Relaxed structures from a DFT study of interstitial H in amorphous In-Ga oxide (In:Ga = 1:5)

They can include metastable forms and reference structures, such as a clean host or a free molecule. Learned potentials proposed many of the starting structures, and made any amorphous part.

A periodic cell (Ga60HIn12O108, charge +1), relaxed in r2SCAN:
181
Lattice="12.9408 0 0 0 12.9408 0 0 0 12.9408" pbc="T T T"
O 9.69 12.312 0.046
In 12.154 8.109 0.122
Ga 6.182 5.336 0.188
O 6.264 8.607 0.173
Ga 10.081 1.199 0.377
O 8.298 1.668 0.436
O 5.819 2.03 0.479
O 2.906 2.234 0.461
Ga 8.083 8.304 0.453
Ga 5.534 10.264 0.564
O 8.619 10.011 0.72
O 7.588 4.276 0.805
O 1.117 8.455 0.848
In 2.775 0.223 0.887
O 6.668 11.669 0.919
O 0.195 3.379 1.137
O 0.001 6.132 1.076
Ga 5.669 0.275 1.198
O 11.702 0.617 1.206
O 10.474 2.797 1.344
Ga 9.428 4.288 1.256
O 10.592 8.217 1.445
O 11.857 10.86 1.434
Ga 1.933 6.779 1.509
Ga 1.974 3.388 1.555
O 2.814 5.047 1.611
O 1.427 11.897 1.646
Ga 7.148 2.568 1.745
O 5.56 6.001 1.836
O 8.096 7.052 1.769
In 2.155 9.974 1.753
O 4.304 10.212 1.888
Ga 12.069 2.235 2.182
O 10.425 5.506 2.183
In 10.041 10.126 2.233
Ga 12.685 12.407 2.313
O 4.275 0.053 2.414
O 6.911 0.869 2.606
Ga 4.335 4.912 2.738
O 3.032 8.018 2.674
O 0.584 1.187 2.845
Ga 12.211 5.857 2.861
Ga 9.723 7.195 2.86
O 8.359 3.238 3.032
O 5.266 3.318 3.049
Ga 6.749 6.889 3.046
O 2.133 3.207 3.402
O 1.138 6.487 3.374
Ga 4.406 9.066 3.417
O 9.68 11.874 3.414
O 6.136 8.52 3.636
Ga 7.98 12.67 3.563
O 9.178 8.902 3.719
O 1.243 9.72 3.703
O 11.362 7.189 3.914
Ga 4.953 12.088 3.889
O 11.193 2.174 3.96
O 6.718 11.41 3.981
O 12.67 4.485 4.091
O 12.395 11.883 4.104
O 8.528 6.266 4.196
Ga 9.417 2.301 4.289
Ga 1.632 4.828 4.331
O 3.454 5.323 4.327
Ga 1.799 8.032 4.308
Ga 1.566 1.635 4.352
O 6.021 5.852 4.475
O 4.104 10.58 4.513
Ga 4.736 2.373 4.558
In 7.385 4.332 4.572
In 7.543 9.655 4.845
Ga 1.053 11.228 4.797
O 2.055 12.832 4.917
O 8.495 0.856 4.997
Ga 10.766 11.522 5.007
O 4.862 0.565 5.07
O 3.496 8.25 5.225
Ga 12.084 3.166 5.267
Ga 11.786 8.182 5.372
O 9.101 3.63 5.506
O 3.148 2.279 5.582
O 6.145 2.989 5.616
In 4.475 6.473 5.669
O 0.651 2.305 5.836
O 0.558 7.588 5.835
O 11.585 9.972 5.79
Ga 8.863 6.85 5.883
O 9.019 10.853 5.918
Ga 3.296 0.386 6.246
O 1.553 4.872 6.25
O 7.517 8.016 6.309
Ga 3.727 9.969 6.297
O 1.772 10.45 6.262
O 10.652 12.8 6.442
O 10.373 7.735 6.62
Ga 8.712 12.586 6.562
Ga 6.761 1.762 6.806
O 6.878 12.84 6.755
O 11.3 3.363 6.898
O 5.805 9.939 6.852
Ga 2.032 3.11 7.056
Ga 0.694 6.228 7.147
O 3.946 11.79 7.075
O 9.053 5.606 7.268
Ga 9.487 3.745 7.354
In 10.367 9.718 7.582
Ga 5.679 11.697 7.579
O 4.436 6.488 7.675
O 8.089 2.624 7.844
O 2.604 1.146 7.911
Ga 6.954 8.856 7.861
O 3.167 9.088 7.915
O 3.672 3.541 7.983
Ga 1.514 9.93 7.972
O 12.025 6.084 8.212
O 5.743 1.81 8.341
Ga 10.822 12.82 8.308
Ga 10.222 6.57 8.362
O 8.387 9.879 8.424
O 12.893 9.176 8.522
O 8.941 12.758 8.498
Ga 12.056 3.055 8.607
O 0.923 3.408 8.61
Ga 4.523 4.933 8.72
O 1.597 6.773 8.662
Ga 3.302 7.483 8.917
O 11.836 1.19 9.018
O 11.075 11.136 8.964
Ga 4.076 1.915 9.087
O 6.346 4.684 9.114
O 10.412 3.744 9.176
O 1.399 11.356 9.2
O 6.192 11.497 9.312
Ga 2.168 0.03 9.435
Ga 6.923 2.891 9.379
O 6.535 7.817 9.351
O 10.486 8.236 9.36
Ga 8.031 11.456 9.459
In 12.79 7.401 9.703
O 9.028 5.985 9.845
O 3.967 0.109 9.871
Ga 7.175 6.125 9.932
O 3.875 5.935 10.098
In 12.681 10.543 10.236
Ga 1.476 3.107 10.44
O 3.537 8.475 10.506
O 1.236 1.151 10.589
O 3.332 2.843 10.554
O 8.177 2.833 10.751
Ga 9.714 9.164 10.812
Ga 12.309 1.113 10.888
O 5.753 2.222 10.855
O 12.511 3.138 10.905
Ga 9.972 3.159 10.862
Ga 5.271 12.232 10.944
O 8.511 10.542 10.99
In 5.505 8.383 11.152
O 0.585 8.679 11.178
Ga 9.926 6.199 11.436
O 7.12 12.764 11.411
O 11.765 6.546 11.453
O 12.367 12.246 11.475
O 10.588 1.562 11.55
O 1.603 4.622 11.613
O 6.558 6.402 11.657
O 5.16 10.478 11.671
Ga 3.248 5.442 11.764
O 11.205 9.79 11.775
Ga 7.211 1.653 11.89
O 9.082 7.772 11.905
Ga 2.269 8.542 11.918
H 3.459 10.542 12.113
Ga 4.395 2.599 12.159
O 10.137 4.547 12.248
O 4.651 4.45 12.513
In 12.575 4.65 12.476
O 2.598 10.28 12.505
Ga 8.085 11.523 12.6
O 4.442 12.923 12.602
O 2.892 6.979 12.733
Ga 11.295 11.477 12.736

A periodic cell (Ga60HIn12O108, charge +1), relaxed in HSE06:
181
Lattice="12.9408 0 0 0 12.9408 0 0 0 12.9408" pbc="T T T"
O 9.705 12.311 0.026
In 12.17 8.095 0.11
O 6.278 8.629 0.132
Ga 6.194 5.329 0.201
Ga 10.102 1.196 0.361
O 8.319 1.652 0.404
Ga 8.085 8.31 0.438
O 5.838 2.028 0.504
O 2.919 2.227 0.5
Ga 5.521 10.267 0.543
O 8.646 10.008 0.701
O 7.617 4.271 0.79
In 2.818 0.221 0.917
O 1.116 8.453 0.858
O 6.675 11.647 0.897
O 0.004 6.128 1.07
Ga 5.703 0.265 1.202
O 11.7 0.627 1.218
O 0.195 3.383 1.151
Ga 9.458 4.313 1.202
O 10.458 2.799 1.34
O 10.625 8.22 1.437
O 11.862 10.879 1.419
Ga 1.933 6.778 1.514
Ga 1.971 3.383 1.58
O 2.81 5.042 1.633
O 1.447 11.911 1.645
Ga 7.221 2.539 1.711
In 2.151 9.975 1.744
O 8.095 7.072 1.76
O 5.591 5.969 1.869
O 4.296 10.185 1.865
Ga 12.055 2.242 2.186
O 10.426 5.515 2.169
In 10.061 10.119 2.21
Ga 12.696 12.413 2.309
O 4.318 0.022 2.418
O 6.968 0.844 2.576
O 3.036 8.015 2.679
Ga 4.325 4.916 2.758
Ga 9.723 7.2 2.842
O 0.558 1.193 2.87
Ga 12.209 5.869 2.855
O 8.327 3.227 3.053
O 5.232 3.334 3.12
Ga 6.774 6.881 3.071
O 2.111 3.21 3.426
O 1.134 6.496 3.37
Ga 4.411 9.067 3.408
O 9.69 11.842 3.413
O 6.139 8.516 3.633
Ga 8.005 12.656 3.564
O 9.183 8.909 3.686
O 1.274 9.731 3.698
O 11.352 7.189 3.909
Ga 4.971 12.089 3.916
O 11.171 2.218 3.959
O 6.734 11.414 3.999
O 12.664 4.511 4.099
O 12.404 11.861 4.095
O 8.508 6.274 4.177
Ga 9.399 2.319 4.304
Ga 1.623 4.84 4.338
O 3.44 5.346 4.339
Ga 1.805 8.038 4.299
Ga 1.537 1.641 4.374
O 6.029 5.868 4.521
O 4.123 10.573 4.513
Ga 4.707 2.381 4.604
In 7.321 4.298 4.56
In 7.566 9.648 4.812
Ga 1.063 11.227 4.797
O 2.033 12.842 4.936
O 8.519 0.84 4.987
Ga 10.774 11.515 4.999
O 4.83 0.568 5.078
O 3.492 8.252 5.228
Ga 12.075 3.19 5.263
Ga 11.772 8.173 5.37
O 9.04 3.637 5.516
O 3.121 2.278 5.61
O 6.124 2.975 5.655
In 4.465 6.486 5.672
O 0.628 2.321 5.848
O 0.547 7.59 5.822
O 11.558 9.959 5.786
Ga 8.841 6.84 5.871
O 9.004 10.85 5.913
Ga 3.277 0.381 6.261
O 1.536 4.877 6.256
O 7.523 8.038 6.294
Ga 3.732 9.965 6.299
O 1.775 10.451 6.264
O 10.65 12.782 6.43
Ga 8.706 12.582 6.548
O 10.352 7.737 6.607
O 6.874 12.857 6.768
Ga 6.751 1.772 6.853
O 11.272 3.371 6.884
O 5.781 9.935 6.878
Ga 2.022 3.123 7.065
Ga 0.69 6.246 7.142
O 3.948 11.788 7.071
O 9.053 5.619 7.265
Ga 9.465 3.759 7.352
In 10.329 9.723 7.558
Ga 5.677 11.695 7.58
O 4.424 6.479 7.671
O 2.609 1.134 7.929
O 8.079 2.64 7.868
Ga 6.945 8.854 7.851
O 3.165 9.082 7.916
O 3.651 3.542 8.011
Ga 1.526 9.936 7.976
O 12.023 6.114 8.203
Ga 10.222 6.592 8.346
Ga 10.826 12.805 8.289
O 5.735 1.833 8.38
O 8.372 9.877 8.413
O 12.921 9.173 8.541
O 8.949 12.74 8.48
Ga 12.042 3.038 8.576
O 0.905 3.391 8.612
Ga 4.522 4.934 8.72
O 1.592 6.775 8.658
Ga 3.296 7.475 8.915
O 11.087 11.12 8.925
O 11.819 1.186 9.006
Ga 4.061 1.916 9.105
O 6.342 4.7 9.128
O 10.421 3.741 9.171
O 1.402 11.353 9.206
O 10.477 8.247 9.346
O 6.198 11.516 9.309
Ga 2.172 0.022 9.446
Ga 6.917 2.916 9.402
O 6.537 7.822 9.352
Ga 8.031 11.451 9.445
In 12.798 7.404 9.699
O 9.029 5.998 9.838
O 3.966 0.11 9.891
Ga 7.178 6.136 9.944
O 3.86 5.922 10.094
In 12.677 10.538 10.218
Ga 1.47 3.097 10.44
O 3.544 8.448 10.512
O 1.227 1.146 10.575
O 3.325 2.824 10.582
O 8.188 2.823 10.747
Ga 9.724 9.166 10.809
Ga 12.308 1.111 10.871
O 5.76 2.251 10.887
O 12.519 3.132 10.928
Ga 9.98 3.157 10.852
O 8.529 10.55 10.974
Ga 5.272 12.23 10.951
In 5.506 8.39 11.137
O 0.585 8.665 11.183
Ga 9.944 6.208 11.414
O 11.778 6.546 11.445
O 12.358 12.241 11.448
O 7.115 12.761 11.415
O 10.599 1.567 11.541
O 1.609 4.614 11.609
O 6.552 6.399 11.664
O 5.134 10.477 11.658
Ga 3.25 5.436 11.763
O 11.218 9.787 11.759
Ga 7.216 1.645 11.877
O 9.096 7.773 11.899
Ga 2.269 8.528 11.916
H 3.453 10.524 12.106
Ga 4.402 2.606 12.186
O 10.147 4.558 12.227
O 4.651 4.457 12.53
In 12.604 4.645 12.475
O 2.598 10.259 12.501
Ga 8.1 11.52 12.59
O 4.459 12.923 12.619
O 2.872 6.964 12.733
Ga 11.303 11.468 12.716

A periodic cell (Ga60In12O108), relaxed in r2SCAN:
180
Lattice="12.9408 0 0 0 12.9408 0 0 0 12.9408" pbc="T T T"
O 9.581 12.306 0.075
Ga 6.166 5.359 0.203
In 12.195 8.197 0.169
O 6.041 8.594 0.249
Ga 10.033 1.187 0.38
O 8.281 1.746 0.438
O 5.79 2.02 0.435
O 2.882 2.244 0.397
Ga 5.132 10.292 0.437
Ga 7.867 8.326 0.454
O 8.543 9.988 0.676
In 2.737 0.222 0.809
O 7.562 4.291 0.824
O 6.501 11.604 0.872
O 1.115 8.479 0.953
Ga 5.625 0.259 1.14
O 0.188 3.345 1.102
O -0.001 6.12 1.103
O 11.667 0.581 1.193
O 10.477 2.78 1.35
Ga 9.4 4.252 1.296
O 11.799 10.835 1.383
Ga 1.967 3.383 1.524
Ga 1.924 6.788 1.522
O 10.607 8.217 1.456
O 1.387 11.83 1.474
O 2.81 5.037 1.616
Ga 7.07 2.581 1.76
O 8.052 7.088 1.78
In 2.251 9.969 1.847
O 5.557 5.973 1.878
Ga 12.083 2.189 2.151
O 10.398 5.499 2.192
In 9.969 10.118 2.18
O 4.447 10.424 2.224
Ga 12.691 12.347 2.251
O 4.203 0.164 2.361
O 6.883 0.849 2.564
Ga 4.33 4.859 2.734
O 3.087 8.03 2.697
O 0.614 1.128 2.786
Ga 9.712 7.206 2.837
Ga 12.197 5.86 2.866
O 8.361 3.231 3.018
O 5.282 3.256 2.977
Ga 6.75 6.847 3.098
O 2.093 3.196 3.373
O 1.159 6.49 3.39
O 9.65 11.852 3.382
Ga 4.427 9.031 3.54
Ga 7.94 12.653 3.536
O 9.183 8.898 3.716
Ga 4.888 11.912 3.682
O 6.133 8.439 3.764
O 1.255 9.701 3.75
O 11.234 2.164 3.944
O 11.351 7.178 3.925
O 6.716 11.368 3.956
O 12.667 4.503 4.102
O 12.384 11.843 4.05
Ga 9.451 2.285 4.247
O 8.526 6.26 4.206
Ga 1.584 1.601 4.309
Ga 1.631 4.815 4.332
O 3.462 5.263 4.325
Ga 1.81 8.011 4.343
Ga 4.792 2.201 4.443
O 6.03 5.783 4.524
In 7.421 4.303 4.599
O 4.101 10.528 4.65
In 7.556 9.65 4.843
Ga 1.003 11.194 4.842
O 4.84 0.404 4.939
O 8.529 0.844 4.937
O 2.008 12.791 4.91
Ga 10.757 11.497 4.96
Ga 12.106 3.162 5.261
O 3.471 8.184 5.291
Ga 11.798 8.176 5.373
O 3.199 2.207 5.507
O 6.175 2.877 5.516
O 9.155 3.607 5.493
In 4.459 6.405 5.688
O 0.687 2.304 5.798
O 11.608 9.973 5.783
Ga 8.897 6.854 5.89
O 0.553 7.568 5.864
O 9.042 10.854 5.904
Ga 3.321 0.33 6.172
O 1.567 4.869 6.26
O 7.571 8.031 6.329
O 1.744 10.457 6.319
Ga 3.719 9.962 6.378
O 10.686 12.811 6.381
Ga 8.742 12.6 6.514
O 10.404 7.737 6.634
O 6.905 12.86 6.679
Ga 6.791 1.769 6.803
O 11.345 3.38 6.899
O 5.808 9.928 6.888
Ga 2.061 3.069 7.033
O 3.944 11.803 7.126
Ga 0.699 6.216 7.187
Ga 9.527 3.753 7.349
O 9.098 5.611 7.277
Ga 5.71 11.72 7.508
In 10.376 9.72 7.587
O 4.444 6.489 7.696
O 8.095 2.667 7.824
O 2.606 1.164 7.865
O 3.708 3.545 7.931
Ga 6.987 8.865 7.87
O 3.156 9.096 7.966
Ga 1.506 9.941 8.027
Ga 10.86 12.84 8.246
O 5.769 1.827 8.325
O 12.052 6.105 8.292
Ga 10.247 6.582 8.405
O 8.399 9.921 8.411
O 8.981 12.796 8.44
Ga 12.077 3.078 8.626
O 0.95 3.409 8.597
O 12.895 9.171 8.582
Ga 4.525 4.929 8.733
O 1.611 6.78 8.694
Ga 3.319 7.478 8.95
O 11.12 11.166 8.911
O 11.85 1.204 9.001
Ga 4.091 1.921 9.049
O 6.357 4.708 9.112
O 10.415 3.742 9.164
O 1.395 11.381 9.233
O 6.252 11.655 9.227
O 6.585 7.812 9.35
Ga 2.17 0.062 9.407
Ga 6.937 2.918 9.37
O 10.457 8.261 9.376
Ga 8.065 11.511 9.432
O 3.964 0.143 9.843
In 12.856 7.436 9.79
O 9.058 5.985 9.886
Ga 7.202 6.127 9.954
O 3.86 5.914 10.109
In 12.664 10.57 10.258
Ga 1.474 3.109 10.433
O 3.333 2.863 10.512
O 3.59 8.472 10.517
O 1.224 1.158 10.59
O 8.184 2.88 10.747
O 5.758 2.282 10.829
Ga 9.679 9.171 10.84
Ga 12.286 1.126 10.879
Ga 9.981 3.194 10.869
O 12.488 3.159 10.869
Ga 5.294 12.24 10.883
O 8.577 10.627 10.963
In 5.56 8.437 11.133
O 0.715 8.793 11.243
O 7.12 12.833 11.4
Ga 9.92 6.26 11.499
O 11.77 6.63 11.499
O 5.561 10.505 11.51
O 12.305 12.269 11.477
O 10.575 1.584 11.561
O 1.582 4.607 11.616
O 6.579 6.416 11.677
Ga 3.221 5.446 11.774
O 11.2 9.79 11.764
Ga 7.205 1.698 11.886
O 9.001 7.805 11.936
Ga 2.425 8.627 12.002
Ga 4.388 2.626 12.124
O 10.166 4.579 12.259
O 4.64 4.468 12.517
In 12.555 4.669 12.487
O 4.407 12.871 12.54
Ga 7.936 11.495 12.587
O 2.815 6.95 12.737
Ga 11.196 11.498 12.715
O 3.253 9.983 12.913

A periodic cell (Ga60In12O108), relaxed in HSE06:
180
Lattice="12.9408 0 0 0 12.9408 0 0 0 12.9408" pbc="T T T"
O 9.595 12.307 0.052
Ga 6.177 5.351 0.211
In 12.208 8.182 0.159
O 6.06 8.605 0.214
Ga 10.049 1.186 0.367
O 8.297 1.737 0.416
O 2.891 2.233 0.43
Ga 7.878 8.331 0.444
Ga 5.128 10.286 0.424
O 5.804 2.014 0.454
O 8.567 9.987 0.665
In 2.772 0.214 0.83
O 7.585 4.284 0.815
O 6.506 11.584 0.847
O 1.107 8.473 0.968
Ga 5.651 0.245 1.139
O 0.189 3.347 1.117
O 0 6.11 1.099
O 11.664 0.59 1.206
Ga 9.425 4.273 1.249
O 10.466 2.784 1.346
O 10.632 8.217 1.448
O 11.802 10.854 1.374
Ga 1.965 3.376 1.545
Ga 1.922 6.786 1.526
O 1.409 11.848 1.498
O 2.806 5.031 1.634
Ga 7.124 2.554 1.738
O 8.052 7.102 1.775
In 2.248 9.965 1.835
O 5.582 5.945 1.899
Ga 12.069 2.196 2.159
O 10.399 5.506 2.181
In 9.99 10.11 2.162
O 4.442 10.412 2.211
Ga 12.696 12.355 2.254
O 4.237 0.141 2.36
O 6.928 0.823 2.534
Ga 4.325 4.857 2.746
O 3.088 8.032 2.698
O 0.584 1.137 2.817
Ga 9.714 7.208 2.824
Ga 12.196 5.868 2.862
O 8.335 3.219 3.038
O 5.258 3.261 3.026
Ga 6.767 6.843 3.111
O 2.079 3.197 3.393
O 1.16 6.496 3.389
O 9.655 11.82 3.381
Ga 4.432 9.036 3.527
Ga 7.959 12.638 3.535
O 9.186 8.901 3.685
O 1.285 9.713 3.747
Ga 4.897 11.915 3.699
O 6.135 8.438 3.756
O 11.211 2.204 3.946
O 11.346 7.181 3.916
O 6.722 11.369 3.964
O 12.39 11.822 4.047
O 12.666 4.522 4.107
O 8.515 6.264 4.196
Ga 1.56 1.608 4.329
Ga 9.432 2.299 4.265
Ga 1.628 4.825 4.337
O 3.458 5.278 4.333
Ga 1.816 8.018 4.334
Ga 4.771 2.215 4.482
In 7.376 4.28 4.589
O 6.04 5.799 4.558
O 4.114 10.523 4.648
In 7.576 9.644 4.807
Ga 1.017 11.196 4.838
O 4.814 0.413 4.944
O 8.546 0.827 4.929
O 1.993 12.804 4.928
Ga 10.759 11.49 4.955
Ga 12.1 3.184 5.258
O 3.469 8.185 5.288
Ga 11.785 8.168 5.373
O 3.178 2.211 5.532
O 6.161 2.871 5.549
O 9.101 3.609 5.507
In 4.454 6.419 5.685
O 0.669 2.318 5.81
O 11.575 9.958 5.78
Ga 8.876 6.847 5.884
O 0.542 7.569 5.851
O 9.025 10.853 5.894
Ga 3.307 0.332 6.184
O 1.55 4.872 6.264
O 7.573 8.053 6.314
O 1.744 10.46 6.321
Ga 3.724 9.961 6.378
O 10.68 12.793 6.373
Ga 8.734 12.595 6.505
O 10.385 7.737 6.624
O 6.9 12.877 6.695
Ga 6.782 1.78 6.842
O 11.32 3.385 6.888
O 5.782 9.927 6.917
Ga 2.053 3.077 7.04
O 3.945 11.805 7.12
Ga 0.695 6.231 7.181
O 9.098 5.622 7.279
Ga 9.508 3.765 7.353
Ga 5.706 11.72 7.511
In 10.341 9.724 7.567
O 4.436 6.48 7.687
O 8.088 2.678 7.849
O 2.608 1.157 7.879
Ga 6.977 8.866 7.86
O 3.688 3.546 7.958
O 3.152 9.089 7.963
Ga 1.517 9.947 8.03
Ga 10.861 12.825 8.231
O 12.052 6.137 8.285
O 5.76 1.855 8.356
Ga 10.248 6.603 8.392
O 8.382 9.927 8.396
O 8.988 12.777 8.427
Ga 12.065 3.059 8.599
O 0.932 3.394 8.599
O 12.922 9.167 8.605
Ga 4.528 4.93 8.731
O 1.609 6.779 8.688
Ga 3.316 7.47 8.942
O 11.136 11.15 8.876
O 11.833 1.199 8.992
Ga 4.077 1.924 9.064
O 6.356 4.723 9.124
O 10.425 3.739 9.162
O 1.4 11.379 9.239
O 6.256 11.678 9.226
O 6.591 7.817 9.349
Ga 2.173 0.057 9.415
Ga 6.932 2.939 9.392
O 10.438 8.278 9.358
Ga 8.062 11.507 9.423
In 12.872 7.435 9.79
O 3.963 0.145 9.857
O 9.064 5.997 9.88
Ga 7.209 6.137 9.963
O 3.845 5.901 10.101
In 12.663 10.566 10.244
Ga 1.468 3.101 10.432
O 3.326 2.844 10.537
O 3.599 8.445 10.516
O 1.215 1.154 10.575
O 8.195 2.871 10.746
Ga 9.687 9.174 10.839
Ga 12.286 1.124 10.865
O 5.765 2.306 10.858
Ga 9.989 3.193 10.862
O 12.496 3.153 10.89
Ga 5.294 12.24 10.887
O 8.577 10.624 10.951
In 5.564 8.447 11.116
O 0.719 8.782 11.25
O 7.115 12.83 11.406
Ga 9.939 6.267 11.48
O 11.783 6.634 11.489
O 5.526 10.502 11.492
O 12.3 12.263 11.456
O 10.585 1.588 11.556
O 1.586 4.6 11.612
O 6.581 6.41 11.682
Ga 3.222 5.442 11.771
O 11.211 9.789 11.751
Ga 7.21 1.691 11.879
O 9.015 7.804 11.93
Ga 2.431 8.615 11.993
Ga 4.392 2.63 12.148
O 10.178 4.588 12.246
O 4.639 4.474 12.529
In 12.58 4.657 12.489
Ga 7.952 11.495 12.581
O 4.417 12.869 12.551
O 2.797 6.939 12.736
Ga 11.205 11.492 12.7
O 3.246 9.966 12.911

A periodic cell (Ga60HIn12O108, charge +1), relaxed in r2SCAN:
181
Lattice="12.9408 0 0 0 12.9408 0 0 0 12.9408" pbc="T T T"
O 6.058 8.659 0.001
O 9.62 12.28 0.112
Ga 6.193 5.181 0.241
In 12.206 8.196 0.178
Ga 10.089 1.171 0.383
O 2.829 2.281 0.437
Ga 7.863 8.339 0.413
Ga 5.064 10.247 0.353
O 8.341 1.698 0.455
O 5.881 2.056 0.459
O 6.359 11.599 0.654
In 2.681 0.274 0.826
O 8.461 10.013 0.76
O 7.634 4.238 0.884
O 1.183 8.469 0.884
Ga 5.621 0.287 1.103
O 0.03 6.154 1.101
O 11.714 0.586 1.187
O 0.178 3.407 1.159
Ga 9.47 4.26 1.271
O 10.506 2.771 1.359
O 10.595 8.228 1.43
O 11.818 10.818 1.389
Ga 1.982 6.795 1.542
O 1.393 11.821 1.474
Ga 1.957 3.419 1.569
O 2.84 5.055 1.611
Ga 7.173 2.514 1.786
O 8.041 7.121 1.761
O 5.584 5.935 1.863
In 2.271 9.973 1.865
Ga 12.104 2.195 2.171
O 10.42 5.52 2.187
In 9.974 10.119 2.186
O 4.482 10.356 2.184
O 4.207 0.085 2.29
Ga 12.701 12.341 2.253
O 6.909 0.763 2.527
O 3.097 8.024 2.703
O 0.652 1.137 2.774
Ga 4.347 4.859 2.767
Ga 9.715 7.218 2.829
Ga 12.218 5.882 2.866
O 5.269 3.248 2.994
O 8.385 3.166 3.07
Ga 6.769 6.822 3.095
O 2.092 3.232 3.408
O 1.168 6.507 3.395
O 9.67 11.838 3.408
Ga 4.449 9.016 3.538
Ga 7.96 12.626 3.568
O 9.193 8.893 3.723
O 1.259 9.702 3.739
Ga 4.913 11.905 3.661
O 6.142 8.404 3.784
O 11.366 7.211 3.902
O 6.729 11.332 3.94
O 11.259 2.161 3.961
O 12.392 11.853 4.05
O 12.665 4.538 4.124
O 8.523 6.259 4.199
Ga 1.585 1.623 4.318
Ga 9.48 2.258 4.299
O 3.461 5.304 4.339
Ga 1.63 4.845 4.357
Ga 1.814 8.02 4.366
Ga 4.792 2.226 4.465
O 6.028 5.758 4.521
In 7.432 4.281 4.595
O 4.115 10.527 4.625
Ga 1.019 11.214 4.817
O 4.832 0.413 4.888
In 7.566 9.622 4.854
O 2.017 12.81 4.893
O 8.535 0.821 4.961
Ga 10.774 11.493 4.975
Ga 12.111 3.19 5.268
O 3.481 8.193 5.304
Ga 11.793 8.175 5.377
O 3.211 2.228 5.524
O 6.189 2.874 5.524
O 9.152 3.592 5.524
In 4.484 6.419 5.708
O 0.688 2.323 5.803
O 11.598 9.968 5.795
Ga 8.869 6.837 5.901
O 0.556 7.577 5.878
O 9.031 10.829 5.937
Ga 3.329 0.349 6.152
O 1.565 4.882 6.276
O 1.748 10.47 6.287
O 7.549 8.021 6.364
Ga 3.725 9.981 6.365
O 10.683 12.794 6.393
Ga 8.737 12.582 6.538
O 10.388 7.723 6.624
O 6.895 12.845 6.666
Ga 6.8 1.754 6.799
O 11.34 3.379 6.904
Ga 2.042 3.091 7.039
O 5.77 9.911 6.972
O 3.944 11.823 7.101
Ga 0.709 6.227 7.203
O 9.08 5.602 7.299
Ga 9.518 3.737 7.374
Ga 5.701 11.725 7.529
In 10.316 9.718 7.571
O 4.421 6.531 7.73
O 2.564 1.21 7.828
O 8.103 2.62 7.856
Ga 6.949 8.819 7.934
O 3.668 3.634 7.971
O 3.125 9.148 7.961
Ga 1.471 9.986 7.992
O 5.719 1.865 8.273
O 12.066 6.112 8.291
Ga 10.864 12.825 8.258
Ga 10.264 6.586 8.387
O 8.351 9.902 8.463
O 8.986 12.784 8.453
Ga 12.077 3.051 8.61
O 0.936 3.419 8.616
O 12.908 9.161 8.584
O 1.636 6.747 8.734
Ga 4.536 4.986 8.785
Ga 3.284 7.562 8.921
O 11.092 11.14 8.912
O 11.872 1.183 9.005
Ga 4.039 1.979 8.993
O 6.358 4.664 9.118
O 10.424 3.703 9.174
O 1.358 11.419 9.199
O 6.267 11.804 9.236
Ga 2.128 0.103 9.368
Ga 6.917 2.862 9.375
O 6.59 7.704 9.397
O 10.449 8.264 9.356
Ga 8.056 11.521 9.46
O 3.927 0.2 9.751
In 12.855 7.43 9.795
Ga 7.299 6.031 9.93
O 9.136 5.952 9.893
O 4.022 6.031 10.233
In 12.65 10.567 10.242
Ga 1.474 3.12 10.447
O 3.347 2.891 10.52
O 3.558 8.579 10.511
O 1.23 1.172 10.601
O 5.777 2.108 10.804
O 8.158 2.955 10.783
Ga 9.66 9.174 10.807
Ga 5.333 12.537 10.822
Ga 12.292 1.13 10.89
Ga 9.978 3.197 10.882
O 12.503 3.152 10.926
H 4.363 10.337 10.905
O 8.53 10.607 10.993
In 5.346 7.813 11.186
O 0.692 8.787 11.243
O 5.154 10.702 11.34
O 7.188 12.845 11.409
O 10.561 1.569 11.547
Ga 9.941 6.272 11.523
O 11.783 6.633 11.512
O 12.316 12.264 11.475
O 1.588 4.657 11.592
O 6.681 6.216 11.708
Ga 3.258 5.364 11.841
O 11.184 9.784 11.751
Ga 7.262 1.718 11.914
O 8.995 7.81 11.919
Ga 2.365 8.608 12.049
Ga 4.367 2.434 12.129
O 10.18 4.584 12.277
O 4.349 0.312 12.429
O 4.666 4.34 12.513
In 12.571 4.68 12.502
Ga 7.978 11.51 12.608
O 2.981 6.963 12.74
Ga 11.227 11.469 12.712
O 3.206 10.011 12.895
